Relaxed surfaces of MgSiBeC2 (P3m1)

Miller indices refer to the conventional cell with roughly a = 3.1 Å, c = 5.5 Å. A slab's termination, or an adsorbate's site, needn't be the most stable one. Unless it was free, the lattice is the bulk crystal's, which may come from another functional.

A (11-20) slab (7 Be, 14 C, 7 Mg and 7 Si atoms), relaxed in r2SCAN+rVV10:
35
Lattice="5.3569 0 0 0 5.486 0 0 0 23.5984" pbc="T T F"
Mg 5.327 0.103 7.085
C 1.774 1.596 7.058
Be 3.497 2.077 7.177
Si 1.857 3.374 7.176
C 3.591 3.943 7.153
Mg 2.696 0.138 8.536
C 4.463 1.522 8.601
Be 0.876 1.867 8.634
Si 4.458 3.395 8.672
C 0.879 4.006 8.686
Mg 0.01 0.131 10.219
C 1.783 1.513 10.21
Be 3.561 1.808 10.214
Si 1.804 3.36 10.239
C 3.59 3.952 10.259
Mg 2.69 0.12 11.799
C 4.464 1.49 11.799
Be 0.894 1.817 11.799
Si 4.467 3.34 11.799
C 0.902 3.956 11.799
C 3.59 3.952 13.339
Mg 0.01 0.131 13.38
C 1.783 1.513 13.388
Be 3.561 1.808 13.385
Si 1.804 3.36 13.359
Si 4.458 3.395 14.926
C 0.879 4.006 14.913
C 4.463 1.522 14.997
Be 0.876 1.867 14.964
Mg 2.696 0.138 15.063
Be 3.497 2.077 16.421
Si 1.857 3.374 16.422
C 3.591 3.943 16.445
Mg 5.327 0.103 16.514
C 1.774 1.596 16.54

A (0001) slab (6 Be, 12 C, 6 Mg and 6 Si atoms), relaxed in r2SCAN+rVV10 with the first 12 atoms held:
30
Lattice="3.0928 0 0 0 5.3569 0 0 0 30.778" pbc="T T F"
Mg 0 0 12.646
Mg 1.546 2.678 12.646
C 0 1.786 14.02
C 1.546 4.464 14.02
Be 1.546 0.893 14.321
Be 0 3.571 14.321
Si 0 1.786 15.86
Si 1.546 4.464 15.86
C 1.546 0.893 16.48
C 0 3.571 16.48
Mg 0 0 18.132
Mg 1.546 2.678 18.132
Mg 0 0.095 7.256
Be 0 3.43 8.419
C 1.546 4.44 8.383
C 0 1.733 8.529
Be 1.546 0.979 8.797
Si 1.546 4.443 10.29
Si 0 1.804 10.356
C 1.546 0.881 10.977
C 0 3.583 10.982
C 0 1.79 19.504
C 1.546 4.458 19.6
Be 1.546 0.893 19.836
Be 0 3.567 19.844
Si 0 1.749 21.36
Si 1.546 4.497 21.497
C 1.546 0.925 21.963
C 0 3.527 22.067
Mg 1.546 2.579 23.445

A (11-20) slab (11 Be, 22 C, 11 Mg and 11 Si atoms), relaxed in r2SCAN+rVV10 with the first 25 atoms held:
55
Lattice="5.3569 0 0 0 5.486 0 0 0 29.784" pbc="T T F"
Mg 2.678 0.161 11.799
C 4.464 1.535 11.799
Be 0.893 1.836 11.799
Si 4.464 3.375 11.799
C 0.893 3.994 11.799
Mg 0 0.161 13.346
C 1.786 1.535 13.346
Be 3.571 1.836 13.346
Si 1.786 3.375 13.346
C 3.571 3.994 13.346
Mg 2.678 0.161 14.892
C 4.464 1.535 14.892
Be 0.893 1.836 14.892
Si 4.464 3.375 14.892
C 0.893 3.994 14.892
Mg 0 0.161 16.438
C 1.786 1.535 16.438
Be 3.571 1.836 16.438
Si 1.786 3.375 16.438
C 3.571 3.994 16.438
Mg 2.678 0.161 17.985
C 4.464 1.535 17.985
Be 0.893 1.836 17.985
Si 4.464 3.375 17.985
C 0.893 3.994 17.985
Mg 5.316 0.145 7.079
C 1.764 1.643 7.052
Be 3.486 2.127 7.174
Si 1.843 3.423 7.17
C 3.578 3.991 7.157
Mg 2.684 0.185 8.528
C 4.453 1.567 8.597
Be 0.867 1.914 8.626
Si 4.446 3.44 8.675
C 0.869 4.049 8.685
Mg 0.001 0.174 10.206
C 1.776 1.552 10.201
Be 3.555 1.848 10.21
Si 1.792 3.399 10.239
C 3.579 3.993 10.267
Si 1.792 3.399 19.545
C 3.579 3.993 19.517
Mg 0.001 0.174 19.578
C 1.776 1.552 19.583
Be 3.555 1.848 19.574
Si 4.446 3.44 21.11
C 0.869 4.049 21.099
C 4.453 1.567 21.187
Be 0.867 1.914 21.158
Mg 2.684 0.185 21.256
Be 3.486 2.127 22.61
Si 1.843 3.423 22.614
C 3.578 3.991 22.627
Mg 5.316 0.145 22.705
C 1.764 1.643 22.732
